Relaxed point defects in TiSnO4 (Cmmm)

Each is one defect in a periodic cell, named by the atoms that it adds and removes. Nearby atoms may have rearranged, and its site needn't be the most stable one. Unless it was free, the lattice is the bulk crystal's, which may come from another functional.

Co in place of one Ti atom (CoO128Sn32Ti31, atomic moments summing to 1 μB), loosely relaxed in r2SCAN:
192
Lattice="0 13.2868 0 0 6.6434 -12.2853 -13.2375 6.6434 0" pbc="T T T"
Co 0 6.644 -12.283
Ti 0 13.286 -12.284
O -1.35 16.606 -12.284
O 0 7.854 -10.781
O -3.299 8.717 -10.752
Sn 0.001 9.945 -10.76
Sn -6.618 9.964 -10.75
O -9.938 11.212 -10.752
O -6.633 12.042 -10.754
O 0.001 12.035 -10.752
Sn -3.318 13.286 -10.751
O -6.633 14.53 -10.754
O -0.001 14.537 -10.751
O -9.936 15.36 -10.752
Sn -6.618 16.608 -10.751
Sn -0.001 16.627 -10.758
O -3.3 17.856 -10.752
O -6.604 18.685 -10.755
O 0.001 18.718 -10.78
Sn -9.919 19.93 -10.751
O -6.604 21.174 -10.755
O -3.311 11.207 -10.748
Sn -9.975 13.285 -10.745
O -3.311 15.365 -10.747
O -9.926 17.851 -10.748
Sn -3.261 19.93 -10.744
O -9.925 22.008 -10.748
O -1.956 6.642 -9.192
Ti 0.001 6.643 -9.236
O -1.341 9.944 -9.219
Ti -9.929 9.967 -9.213
O -7.965 9.963 -9.215
O -5.272 9.966 -9.215
Ti -3.308 9.961 -9.214
O -11.28 13.287 -9.192
O -8.593 13.286 -9.222
Ti -6.633 13.286 -9.215
O -4.663 13.286 -9.215
O -1.966 13.286 -9.22
Ti 0 13.286 -9.217
O -11.895 16.587 -9.219
Ti -9.929 16.605 -9.214
O -7.964 16.61 -9.215
O -5.273 16.606 -9.215
Ti -3.308 16.611 -9.213
O -1.342 16.628 -9.217
O -11.271 19.93 -9.219
O -8.574 19.929 -9.215
Ti -6.604 19.929 -9.215
O -4.644 19.93 -9.222
O -11.896 23.271 -9.217
O 0.001 5.399 -7.679
Sn -3.315 6.643 -7.673
O -6.612 7.887 -7.679
O 0.001 7.887 -7.679
O -3.313 8.719 -7.676
Sn -6.618 9.964 -7.678
Sn 0.001 9.965 -7.677
O -9.923 11.21 -7.676
O -3.305 11.208 -7.682
O -6.625 12.042 -7.679
O 0 12.041 -7.682
Sn -9.922 13.286 -7.673
Sn -3.308 13.286 -7.683
O -6.626 14.531 -7.679
O 0 14.531 -7.682
O -9.922 15.363 -7.676
O -3.305 15.364 -7.682
Sn -6.619 16.608 -7.678
Sn 0 16.607 -7.675
O -9.932 17.851 -7.682
O -3.315 17.853 -7.676
O -6.611 18.685 -7.679
Sn -9.929 19.929 -7.683
O -9.931 22.008 -7.682
Ti 0 6.643 -6.151
Ti -6.618 6.643 -6.142
O -4.657 6.643 -6.135
O -1.966 6.642 -6.139
O -11.888 9.964 -6.142
Ti -9.929 9.964 -6.142
O -7.964 9.965 -6.142
O -5.273 9.964 -6.142
Ti -3.307 9.964 -6.142
O -1.347 9.965 -6.142
O -11.271 13.286 -6.139
O -8.58 13.286 -6.135
Ti -6.619 13.286 -6.142
O -4.657 13.286 -6.149
O -1.967 13.286 -6.144
Ti 0 13.287 -6.129
O -11.89 16.607 -6.142
Ti -9.93 16.608 -6.142
O -7.964 16.609 -6.141
O -5.273 16.607 -6.142
Ti -3.308 16.608 -6.142
O -1.349 16.609 -6.142
O -11.272 19.929 -6.145
O -8.58 19.929 -6.149
Sn 0 3.32 -4.61
O -3.306 4.564 -4.602
O 0 5.397 -4.602
Sn -3.309 6.643 -4.601
O -6.626 7.887 -4.605
O 0 7.888 -4.602
O -9.923 8.719 -4.608
O -3.305 8.721 -4.602
Sn -6.618 9.964 -4.606
Sn 0 9.964 -4.607
O -9.932 11.208 -4.602
O -3.314 11.209 -4.607
O -6.611 12.042 -4.604
O 0 12.042 -4.603
Sn -9.928 13.286 -4.6
Sn -3.315 13.286 -4.61
O -6.612 14.53 -4.605
O 0 14.528 -4.605
O -9.932 15.365 -4.602
O -3.313 15.362 -4.608
Sn -6.619 16.608 -4.606
O -9.924 17.853 -4.607
O -6.625 18.685 -4.604
Sn -9.922 19.929 -4.611
O -1.341 3.3 -3.067
O -8.593 6.642 -3.062
Ti -6.633 6.643 -3.069
O -4.663 6.643 -3.069
O -1.966 6.642 -3.065
Ti 0 6.642 -3.066
O -11.896 9.943 -3.068
Ti -9.929 9.961 -3.071
O -7.964 9.966 -3.069
O -5.273 9.962 -3.069
Ti -3.309 9.968 -3.07
O -1.342 9.984 -3.066
O -11.271 13.286 -3.064
O -8.574 13.286 -3.069
Ti -6.604 13.286 -3.069
O -4.644 13.286 -3.062
O -1.956 13.286 -3.092
O -11.896 16.627 -3.065
Ti -9.929 16.611 -3.07
O -7.965 16.607 -3.069
O -5.272 16.609 -3.069
Ti -3.308 16.605 -3.071
O -11.281 19.93 -3.092
Ti 0 13.281 -3.04
O 0 1.211 -1.503
Sn 0.001 3.302 -1.527
O -3.311 4.564 -1.537
O -6.633 5.399 -1.529
O 0.001 5.392 -1.533
Sn -9.976 6.643 -1.539
Sn -3.318 6.643 -1.533
O -6.633 7.887 -1.529
O -0.001 7.892 -1.533
O -9.937 8.717 -1.533
O -3.311 8.721 -1.536
Sn -6.619 9.965 -1.533
Sn -0.001 9.981 -1.525
O -9.926 11.207 -1.537
O -3.3 11.213 -1.532
O -6.604 12.042 -1.529
O 0 12.072 -1.504
Sn -9.919 13.286 -1.533
Sn -3.262 13.287 -1.541
O -6.604 14.53 -1.529
O -9.926 15.365 -1.536
O -3.299 15.36 -1.532
Sn -6.619 16.608 -1.534
O -9.939 17.856 -1.532
O -5.272 3.324 0.001
Ti -3.308 3.323 0.001
O -1.348 3.325 -0.001
O -11.367 6.643 0.001
O -8.634 6.642 0.001
Ti -6.639 6.643 0.001
O -4.671 6.643 0.001
O -1.97 6.642 0.001
O -11.887 9.967 -0.001
Ti -9.928 9.966 0
O -7.964 9.969 0.001
O -5.272 9.96 0.001
Ti -3.309 9.963 0.001
O -11.267 13.287 0.001
O -8.566 13.286 0.001
Ti -6.598 13.286 0.001
O -4.602 13.286 0.001
O -1.871 13.286 0
O -11.889 16.604 0.001
Ti -9.929 16.606 0.001
O -7.965 16.605 0.001

Cr in place of one Ti atom (CrO52Sn13Ti12, charge +2), loosely relaxed in r2SCAN:
78
Lattice="-6.6187 6.6434 3.0713 3.3094 3.3217 9.214 3.3094 9.9651 0" pbc="T T T"
Cr 0 0.051 0.017
O -0.001 1.219 1.308
Sn 0.004 3.372 1.516
O -0.002 7.906 1.537
Sn 0.011 9.978 1.531
O 0.012 12.043 1.519
O 0 5.423 1.551
O -1.332 3.275 3.048
O 1.339 3.27 3.047
Ti -3.29 9.957 2.991
O 1.38 9.958 3.046
O -4.702 6.645 3.069
O -1.981 6.651 3.07
Ti -0.006 6.657 3.143
O 1.97 6.686 3.063
O -5.262 9.985 3.067
O -1.331 9.974 3.069
O -1.958 13.259 3.07
Ti 0.003 13.288 3.068
Ti 3.308 9.92 3.251
O -3.305 15.412 4.401
Sn 0.007 3.325 4.594
O 0.011 5.399 4.591
Sn -3.319 6.635 4.606
O 0.009 7.892 4.624
O -3.31 8.71 4.589
O 3.318 8.698 4.617
Sn 0.012 9.965 4.603
O -3.315 11.213 4.613
O 3.313 11.202 4.589
O 0.011 12.038 4.61
Sn -3.312 13.289 4.595
O 0.004 14.526 4.588
Ti -3.303 9.973 6.025
O 1.367 3.317 6.148
O -1.972 6.627 6.144
O -1.351 9.958 6.137
O 1.355 9.973 6.142
O -1.972 13.321 6.127
Ti 0.007 13.268 6.115
O 1.974 13.292 6.132
O -1.378 16.599 6.121
Ti -0.006 6.648 6.188
O 1.974 6.594 6.156
Ti 3.308 9.982 6.28
O -0.001 5.405 7.694
Sn 3.312 6.665 7.688
O -0.003 7.892 7.67
O -3.313 8.687 7.687
O 3.31 8.729 7.679
Sn -0.007 9.969 7.678
O -3.32 11.175 7.676
O 3.313 11.229 7.692
O -0.006 12.042 7.662
Sn -3.306 13.24 7.677
Sn 3.321 13.305 7.67
O -0.01 14.521 7.688
Sn -0.007 16.573 7.678
O 3.305 4.52 7.884
Ti -3.306 9.882 9.085
Ti -0.013 6.65 9.236
O 1.962 6.674 9.211
O -1.369 9.968 9.228
O 1.338 9.969 9.214
O 5.262 9.958 9.216
O -1.97 13.234 9.225
Ti 0.007 13.29 9.176
O 1.982 13.282 9.208
O 4.702 13.286 9.208
O -1.345 16.639 9.222
O 1.337 16.641 9.223
Ti 3.298 9.991 9.31
Sn -0.011 9.96 10.747
O 0.001 14.531 10.732
O -0.005 7.89 10.762
O 0.005 12.037 10.755
Sn -0.003 16.621 10.762
O 0.001 18.737 10.868

Cr in place of one Ti atom (CrO52Sn13Ti12, charge -2, atomic moments summing to 1.8 μB), loosely relaxed in r2SCAN:
78
Lattice="-6.6187 6.6434 3.0713 3.3094 3.3217 9.214 3.3094 9.9651 0" pbc="T T T"
Sn 0.002 3.317 1.533
O 0.005 5.385 1.535
O -0.004 7.889 1.538
Sn 0.018 9.963 1.528
O -0.002 12.034 1.54
O 0 1.255 1.568
Ti -0.008 6.641 3.047
Ti 3.306 9.964 2.996
O -1.345 3.32 3.072
O 1.346 3.318 3.07
Cr -6.618 6.643 3.071
O -4.653 6.645 3.07
O -1.964 6.64 3.068
O 1.964 6.642 3.073
O -5.271 9.956 3.068
Ti -3.302 9.961 3.108
O -1.344 9.967 3.062
O 1.344 9.961 3.08
O -1.964 13.294 3.07
Ti 0 13.28 3.073
Sn -0.004 3.323 4.607
O 0.001 5.387 4.608
Sn -3.328 6.639 4.597
O -0.003 7.895 4.602
O -3.302 8.716 4.603
O 3.313 8.713 4.619
Sn -0.006 9.96 4.602
O -3.31 11.219 4.602
O 3.307 11.215 4.616
O 0.002 12.029 4.608
Sn -3.31 13.291 4.605
O 0.007 14.535 4.614
O -3.307 15.352 4.64
O 1.348 3.318 6.131
O -1.968 6.647 6.13
Ti -0.005 6.64 6.132
O 1.965 6.647 6.141
O -1.345 9.968 6.144
O 1.347 9.96 6.139
Ti 3.309 9.966 6.089
O -1.964 13.282 6.141
Ti -3.307 9.965 6.194
Ti 0.007 13.288 6.153
O 1.97 13.282 6.152
O -1.347 16.611 6.152
O 3.309 4.577 7.644
O -0.005 5.393 7.668
Sn 3.312 6.637 7.678
O 0 7.9 7.676
O -3.306 8.714 7.668
O 3.312 8.709 7.681
Sn 0.007 9.968 7.681
O -3.312 11.216 7.664
O 3.304 11.212 7.678
O 0.005 12.033 7.68
Sn -3.308 13.287 7.677
Sn 3.329 13.289 7.687
O 0 14.541 7.676
Sn 0.006 16.607 7.674
Ti 0.002 6.648 9.211
O 1.966 6.634 9.214
O -1.343 9.967 9.203
O 1.346 9.962 9.22
Ti 3.304 9.965 9.176
O 5.273 9.972 9.214
O -1.963 13.286 9.21
Ti 0.009 13.289 9.237
O 1.965 13.288 9.215
O 4.655 13.284 9.213
O -1.344 16.61 9.212
O 1.346 16.608 9.211
Ti -3.305 9.963 9.288
O 0.004 7.894 10.743
O 0.005 12.039 10.744
O -0.004 14.544 10.746
O 0.001 18.673 10.715
Sn -0.017 9.965 10.753
Sn 0 16.612 10.751

Cr in place of one Ti atom (CrO52Sn13Ti12, charge -1, atomic moments summing to 2.7 μB), loosely relaxed in r2SCAN:
78
Lattice="-6.6187 6.6434 3.0713 3.3094 3.3217 9.214 3.3094 9.9651 0" pbc="T T T"
Cr 0 0.005 0.005
Sn 0.001 3.324 1.544
O -0.006 7.891 1.547
Sn 0.018 9.971 1.538
O -0.002 12.05 1.545
O -0.001 1.259 1.577
O 0.005 5.394 1.55
Ti -0.007 6.641 3.026
Ti 3.305 9.972 2.985
O -1.347 3.327 3.082
O 1.345 3.324 3.082
O -4.651 6.647 3.076
O -1.964 6.643 3.077
O 1.962 6.649 3.081
O -5.272 9.966 3.077
Ti -3.306 9.96 3.143
O -1.344 9.976 3.07
O 1.343 9.969 3.089
O -1.965 13.295 3.077
Ti -0.002 13.292 3.083
Sn -0.004 3.333 4.62
O 0.002 5.403 4.614
Sn -3.329 6.64 4.605
Sn 3.31 6.648 4.613
O -0.004 7.896 4.615
O -3.303 8.721 4.602
O 3.311 8.719 4.634
Sn -0.005 9.969 4.611
O -3.311 11.221 4.605
O 3.306 11.224 4.628
O 0.002 12.044 4.616
Sn -3.311 13.295 4.615
O 0.004 14.529 4.618
O -3.31 15.359 4.648
O 1.351 3.328 6.14
O -1.966 6.646 6.136
Ti -0.003 6.654 6.117
O 1.964 6.651 6.148
O -1.346 9.973 6.149
O 1.348 9.968 6.148
Ti 3.312 9.972 6.065
Ti -3.31 9.968 6.23
O -1.963 13.289 6.15
Ti 0.004 13.286 6.174
O 1.968 13.293 6.162
O -1.349 16.612 6.157
O 3.311 4.58 7.648
O -0.002 5.411 7.681
Sn 3.313 6.643 7.683
O 0 7.896 7.682
O -3.305 8.715 7.669
O 3.313 8.719 7.692
Sn 0.007 9.972 7.684
O -3.309 11.221 7.664
O 3.305 11.219 7.696
O 0.006 12.044 7.684
Sn 3.331 13.301 7.691
O 0 14.537 7.683
Sn 0.006 16.607 7.677
Ti 0.004 6.648 9.21
O 1.967 6.644 9.22
O -1.34 9.971 9.208
O 1.345 9.964 9.228
Ti 3.307 9.978 9.151
O 5.274 9.973 9.22
O -1.961 13.291 9.216
O 1.967 13.296 9.221
O 4.652 13.293 9.222
O -1.343 16.616 9.216
O 1.348 16.613 9.215
Ti -3.303 9.967 9.311
Ti 0.008 13.298 9.267
O -0.004 14.545 10.748
O 0.002 18.68 10.72
O 0.004 7.89 10.754
Sn -0.016 9.969 10.762
O 0.007 12.049 10.75
Sn 0 16.615 10.754

Cr in place of one Ti atom (CrO128Sn32Ti31, atomic moments summing to 1.9 μB), loosely relaxed in r2SCAN:
192
Lattice="0 13.2868 0 0 6.6434 -12.2853 -13.2375 6.6434 0" pbc="T T T"
O -1.349 9.968 -12.284
O -11.891 16.61 -12.283
O -3.302 8.719 -10.752
Sn -6.619 9.965 -10.751
Sn -0.001 9.955 -10.75
O -9.938 11.215 -10.756
O -6.627 12.043 -10.753
Sn -9.951 13.29 -10.752
Sn -3.315 13.287 -10.751
O -6.627 14.53 -10.754
O 0 14.537 -10.752
O -9.935 15.363 -10.752
Sn -6.619 16.609 -10.751
Sn 0 16.626 -10.758
O -3.301 17.858 -10.756
O -6.611 18.687 -10.753
O 0.001 18.711 -10.79
Sn -9.923 19.932 -10.751
Sn -3.287 19.933 -10.754
O -6.611 21.175 -10.754
O -0.001 7.883 -10.747
O -3.312 11.209 -10.749
O 0.001 12.041 -10.75
O -3.31 15.366 -10.749
O -9.926 17.854 -10.749
O -9.927 22.011 -10.749
O -1.962 6.64 -9.208
Ti 0.001 6.665 -9.229
Ti -9.931 9.97 -9.215
O -7.966 9.967 -9.217
O -5.274 9.966 -9.215
Ti -3.309 9.965 -9.213
O -1.347 9.964 -9.214
O -11.276 13.284 -9.208
O -8.589 13.287 -9.22
Ti -6.626 13.287 -9.215
O -4.66 13.287 -9.215
O -1.965 13.287 -9.217
Ti 0.001 13.292 -9.219
O -11.892 16.608 -9.214
Ti -9.929 16.61 -9.214
O -7.964 16.609 -9.216
O -5.273 16.61 -9.217
Ti -3.308 16.612 -9.216
O -1.343 16.624 -9.221
O -11.272 19.933 -9.218
O -8.577 19.932 -9.215
Ti -6.611 19.931 -9.215
O -4.649 19.932 -9.22
O -11.894 23.268 -9.221
O 0 5.4 -7.677
Sn -3.312 6.642 -7.676
O -6.616 7.888 -7.68
O -0.001 7.891 -7.681
O -3.311 8.72 -7.679
Sn -6.62 9.965 -7.68
Sn 0 9.972 -7.679
O -9.926 11.211 -7.678
O -3.311 11.209 -7.68
O -6.622 12.042 -7.68
O 0.001 12.047 -7.679
Sn -9.925 13.288 -7.676
Sn -3.31 13.287 -7.681
O -6.622 14.531 -7.68
O 0 14.537 -7.68
O -9.927 15.365 -7.679
O -3.306 15.365 -7.683
Sn -6.618 16.609 -7.68
Sn 0 16.616 -7.681
O -9.928 17.854 -7.68
O -3.313 17.852 -7.678
O -6.615 18.686 -7.68
Sn -9.927 19.932 -7.681
O -9.931 22.01 -7.682
Ti -6.619 6.643 -6.143
O -4.657 6.642 -6.14
O -1.965 6.641 -6.141
Ti -0.001 6.636 -6.147
O -11.892 9.965 -6.143
Ti -9.93 9.966 -6.143
O -7.965 9.966 -6.143
O -5.275 9.964 -6.143
Ti -3.31 9.964 -6.143
O -1.347 9.966 -6.144
O -11.273 13.287 -6.142
O -8.581 13.286 -6.14
Ti -6.619 13.287 -6.143
O -4.657 13.287 -6.146
O -1.964 13.287 -6.145
Ti 0 13.294 -6.14
O -11.891 16.609 -6.143
Ti -9.928 16.609 -6.143
O -7.964 16.609 -6.144
O -5.273 16.608 -6.143
Ti -3.308 16.608 -6.143
O -1.346 16.608 -6.144
O -11.273 19.932 -6.145
O -8.581 19.932 -6.146
Sn -0.001 3.315 -4.605
O -3.307 4.563 -4.604
O 0 5.393 -4.606
Sn -3.311 6.641 -4.605
O -6.623 7.887 -4.607
O -0.001 7.884 -4.607
O -9.925 8.721 -4.609
O -3.31 8.72 -4.607
Sn -6.62 9.965 -4.607
Sn -0.001 9.959 -4.609
O -9.932 11.208 -4.604
O -3.312 11.209 -4.608
O -6.615 12.042 -4.607
O 0 12.039 -4.604
Sn -9.928 13.286 -4.605
Sn -3.311 13.285 -4.61
O -6.615 14.531 -4.607
O -0.001 14.529 -4.606
O -9.927 15.365 -4.607
O -3.312 15.363 -4.609
Sn -6.618 16.608 -4.607
O -9.927 17.854 -4.608
O -6.622 18.685 -4.607
Sn -9.926 19.932 -4.61
O -1.344 3.306 -3.066
O -8.589 6.642 -3.066
Ti -6.626 6.642 -3.071
O -4.661 6.641 -3.071
O -1.966 6.64 -3.069
Ti -0.001 6.639 -3.068
O -11.895 9.949 -3.066
Ti -9.931 9.961 -3.071
O -7.966 9.964 -3.07
O -5.274 9.964 -3.071
Ti -3.309 9.964 -3.073
O -1.346 9.967 -3.074
O -11.272 13.286 -3.07
O -8.577 13.287 -3.071
Ti -6.612 13.286 -3.071
O -4.649 13.286 -3.067
O -1.961 13.29 -3.078
Ti -0.001 13.267 -3.061
O -11.892 16.611 -3.074
Ti -9.929 16.609 -3.073
O -7.964 16.608 -3.072
O -5.272 16.607 -3.07
Ti -3.308 16.603 -3.071
O -11.277 19.934 -3.079
O -0.001 1.219 -1.496
Sn -0.001 3.304 -1.528
O -3.311 4.562 -1.538
O -6.627 5.399 -1.533
O 0 5.393 -1.535
Sn -9.952 6.64 -1.535
Sn -3.315 6.641 -1.536
O -6.627 7.886 -1.533
O -0.001 7.889 -1.537
O -9.937 8.716 -1.531
O -3.312 8.72 -1.538
Sn -6.619 9.965 -1.536
Sn 0 9.977 -1.537
O -9.928 11.208 -1.538
O -3.303 11.211 -1.535
O -6.611 12.043 -1.533
O 0.001 12.049 -1.536
Sn -9.923 13.286 -1.536
Sn -3.286 13.284 -1.534
O -6.611 14.531 -1.533
O -9.925 15.365 -1.538
O -3.3 15.359 -1.531
Sn -6.619 16.608 -1.536
O -9.936 17.854 -1.535
Cr 0 0 -0.001
O -5.273 3.322 -0.001
Ti -3.309 3.324 0
O -11.333 6.643 -0.001
O -8.611 6.643 -0.001
Ti -6.629 6.642 -0.001
O -4.663 6.642 -0.001
O -1.967 6.642 -0.001
Ti 0 6.644 -0.001
Ti -9.931 9.968 0
O -7.966 9.966 -0.001
O -5.273 9.964 -0.001
Ti -3.307 9.962 -0.002
O -1.347 9.963 -0.004
O -11.27 13.288 -0.001
O -8.575 13.288 -0.001
Ti -6.609 13.288 -0.001
O -4.627 13.287 -0.001
O -1.905 13.287 -0.001
O -11.889 16.605 -0.004
Ti -9.93 16.606 -0.002
O -7.965 16.608 -0.001

Cr in place of one Ti atom (CrO128Sn32Ti31, charge +1, atomic moments summing to 1 μB), relaxed in r2SCAN:
192
Lattice="0 13.2868 0 0 6.6434 -12.2853 -13.2375 6.6434 0" pbc="T T T"
Cr 0 6.663 -12.279
O -1.348 9.979 -12.284
Ti 0.001 13.298 -12.283
O -11.89 16.622 -12.284
O -11.89 23.248 -12.284
O -0.001 7.854 -10.843
O -3.295 8.714 -10.756
Sn 0 9.961 -10.759
O -9.942 11.216 -10.754
O -6.628 12.042 -10.752
O -6.627 14.531 -10.752
O -9.942 15.356 -10.755
Sn -6.618 16.609 -10.75
Sn 0.001 16.628 -10.758
O -3.296 17.86 -10.753
O -6.61 18.686 -10.752
O 0.001 18.729 -10.824
O -6.609 21.175 -10.753
Sn -6.619 9.965 -10.75
O -3.307 11.208 -10.745
O 0.001 12.044 -10.748
Sn -9.943 13.286 -10.747
Sn -3.313 13.287 -10.749
O 0 14.538 -10.748
O -3.306 15.367 -10.747
O -9.931 17.851 -10.746
Sn -9.924 19.931 -10.749
Sn -3.294 19.93 -10.748
O -9.931 22.01 -10.746
O -1.946 6.646 -9.221
O -1.338 9.938 -9.222
Ti -9.927 9.968 -9.213
O -7.967 9.967 -9.214
O -5.271 9.962 -9.214
Ti -3.311 9.962 -9.213
O -11.292 13.29 -9.221
O -8.591 13.287 -9.216
Ti -6.622 13.287 -9.214
O -4.657 13.287 -9.213
O -1.961 13.287 -9.215
Ti 0 13.285 -9.235
O -11.9 16.581 -9.222
Ti -9.926 16.606 -9.214
O -7.967 16.605 -9.215
O -5.27 16.611 -9.214
Ti -3.31 16.611 -9.213
O -1.338 16.635 -9.22
O -11.276 19.932 -9.215
O -8.58 19.931 -9.213
Ti -6.615 19.931 -9.214
O -4.646 19.931 -9.216
O -11.9 23.278 -9.219
Ti 0 6.629 -9.149
O 0 5.399 -7.69
Sn -3.309 6.644 -7.676
O -6.616 7.888 -7.678
O 0 7.883 -7.688
O -3.304 8.718 -7.677
Sn -6.619 9.965 -7.677
Sn 0.001 9.968 -7.68
O -9.934 11.214 -7.677
O -3.299 11.207 -7.683
O -6.621 12.042 -7.679
O 0 12.043 -7.678
Sn -9.929 13.289 -7.676
Sn -3.308 13.286 -7.679
O -6.622 14.531 -7.679
O 0 14.53 -7.677
O -9.933 15.362 -7.676
O -3.298 15.366 -7.682
Sn -6.619 16.608 -7.677
Sn -0.001 16.6 -7.679
O -9.939 17.851 -7.683
O -3.304 17.856 -7.677
O -6.616 18.686 -7.679
Sn -9.929 19.931 -7.678
O -9.939 22.01 -7.681
Ti 0 13.292 -6.174
Ti -6.619 6.643 -6.142
O -4.654 6.643 -6.14
O -1.957 6.642 -6.144
Ti 0 6.647 -6.098
O -11.897 9.967 -6.142
Ti -9.93 9.967 -6.142
O -7.968 9.966 -6.142
O -5.27 9.965 -6.141
Ti -3.308 9.965 -6.142
O -1.34 9.965 -6.142
O -11.28 13.286 -6.144
O -8.584 13.287 -6.14
Ti -6.618 13.287 -6.142
O -4.653 13.286 -6.144
O -1.957 13.285 -6.139
O -11.897 16.609 -6.141
Ti -9.929 16.61 -6.142
O -7.968 16.61 -6.142
O -5.27 16.608 -6.142
Ti -3.308 16.609 -6.142
O -1.341 16.609 -6.141
O -11.28 19.93 -6.139
O -8.584 19.931 -6.144
Sn 0 3.321 -4.603
O -3.299 4.564 -4.601
O 0 5.398 -4.603
Sn -3.308 6.643 -4.605
O -6.622 7.888 -4.605
O 0 7.886 -4.604
O -9.933 8.719 -4.607
O -3.299 8.723 -4.602
Sn -6.619 9.965 -4.606
Sn -0.001 9.958 -4.604
O -9.939 11.208 -4.6
O -3.304 11.213 -4.607
O -6.616 12.042 -4.605
O 0 12.042 -4.589
Sn -9.929 13.288 -4.605
Sn -3.309 13.287 -4.607
O -6.616 14.531 -4.605
O 0 14.526 -4.595
O -9.938 15.367 -4.602
O -3.304 15.361 -4.607
Sn -6.619 16.608 -4.606
O -9.934 17.857 -4.607
O -6.621 18.686 -4.605
Sn -9.929 19.933 -4.607
O -1.338 3.295 -3.061
O -8.591 6.644 -3.068
Ti -6.622 6.643 -3.07
O -4.657 6.643 -3.07
O -1.961 6.644 -3.068
O -11.9 9.938 -3.06
Ti -9.927 9.962 -3.07
O -7.967 9.962 -3.069
O -5.271 9.967 -3.069
Ti -3.31 9.968 -3.07
O -1.338 9.99 -3.063
O -11.277 13.288 -3.068
O -8.58 13.288 -3.07
Ti -6.615 13.287 -3.07
O -4.646 13.288 -3.068
O -1.947 13.291 -3.063
Ti 0 13.27 -3.121
O -11.899 16.633 -3.064
Ti -9.927 16.611 -3.071
O -7.967 16.61 -3.069
O -5.271 16.606 -3.069
Ti -3.311 16.606 -3.07
O -11.291 19.934 -3.063
Ti 0 6.641 -3.041
Sn 0 3.315 -1.523
O -3.307 4.564 -1.538
O -6.628 5.399 -1.531
O 0.001 5.4 -1.533
Sn -9.943 6.643 -1.536
Sn -3.312 6.644 -1.534
O -6.627 7.887 -1.531
O 0 7.895 -1.534
O -9.942 8.713 -1.528
O -3.306 8.724 -1.537
Sn -6.618 9.965 -1.533
Sn 0.001 9.986 -1.525
O -9.931 11.208 -1.538
O -3.296 11.217 -1.53
O -6.61 12.043 -1.532
O 0.001 12.085 -1.463
Sn -9.924 13.287 -1.534
Sn -3.294 13.287 -1.536
O -6.609 14.531 -1.531
O -9.931 15.367 -1.537
O -3.295 15.358 -1.528
Sn -6.619 16.609 -1.534
O -9.942 17.86 -1.53
O -0.001 1.211 -1.438
O -5.271 3.325 0.001
Ti -3.313 3.328 0.001
O -11.351 6.64 0.001
O -8.615 6.643 0.001
Ti -6.622 6.643 0.001
O -4.661 6.643 0.001
O -1.962 6.644 0.001
Ti -9.926 9.969 0.001
O -7.966 9.968 0.001
O -5.269 9.963 0.001
Ti -3.31 9.962 0.001
O -1.346 9.962 0.001
O -11.274 13.289 0.001
O -8.576 13.287 0.001
Ti -6.615 13.287 0.001
O -4.622 13.286 0.001
O -1.887 13.283 0.001
Ti -9.926 16.604 0.001
O -7.967 16.606 0.001

Cu in place of one Ti atom (CuO52Sn13Ti12, charge -3), loosely relaxed in r2SCAN:
78
Lattice="-6.6187 6.6434 3.0713 3.3094 3.3217 9.214 3.3094 9.9651 0" pbc="T T T"
Sn 0.001 3.333 1.544
O 0.003 5.392 1.527
O 0 7.88 1.543
Sn 0.038 9.961 1.523
O 0.005 12.042 1.546
O -0.007 1.339 1.746
Ti 3.304 9.956 2.967
O -1.362 3.386 3.09
O 1.348 3.381 3.086
O -4.643 6.642 3.072
O -1.953 6.628 3.067
Ti -0.012 6.643 3.059
O 1.949 6.593 3.087
O -5.276 9.958 3.07
Ti -3.307 9.955 3.11
O -1.344 9.962 3.052
O 1.322 9.962 3.101
O -1.965 13.291 3.07
Ti -0.006 13.282 3.07
Sn -0.011 3.321 4.612
O -0.008 5.398 4.621
Sn -3.342 6.646 4.596
O -0.015 7.891 4.591
O -3.301 8.724 4.593
Sn -0.013 9.96 4.608
O -3.303 11.218 4.578
O 0.008 12.031 4.601
Sn -3.313 13.276 4.618
O -0.005 14.526 4.622
O 3.294 8.699 4.655
O 3.305 11.228 4.67
O -3.313 15.271 4.802
O 1.333 3.333 6.117
O -1.963 6.64 6.123
Ti -0.002 6.629 6.14
O 1.948 6.693 6.128
O -1.34 9.972 6.141
O 1.343 9.956 6.143
Ti 3.32 9.962 6.063
Ti 0.003 13.3 6.144
Ti -3.317 9.968 6.22
O -1.946 13.234 6.155
O 1.964 13.289 6.161
O -1.333 16.596 6.166
O 3.315 4.657 7.481
O -3.303 8.701 7.614
O -3.293 11.228 7.627
O 0.006 5.403 7.661
Sn 3.315 6.653 7.666
O -0.005 7.897 7.682
O 3.304 8.711 7.705
Sn 0.016 9.969 7.675
O 3.303 11.205 7.689
O 0.017 12.038 7.691
Sn -3.308 13.286 7.677
Sn 3.343 13.283 7.687
O 0.009 14.531 7.662
Sn 0.012 16.608 7.67
Cu 3.31 3.338 9.212
Ti 0.007 6.645 9.214
O 1.967 6.636 9.213
O -1.32 9.966 9.182
O 1.345 9.966 9.231
Ti 3.309 9.972 9.173
O 5.278 9.969 9.213
O -1.947 13.334 9.196
Ti 0.014 13.285 9.224
O 1.954 13.299 9.216
O 4.645 13.291 9.209
O -1.346 16.545 9.196
O 1.364 16.541 9.193
Ti -3.303 9.969 9.316
O 0.008 18.587 10.534
O -0.004 7.886 10.739
O 0.002 12.047 10.74
Sn 0 16.594 10.739
Sn -0.036 9.967 10.76
O -0.001 14.535 10.755
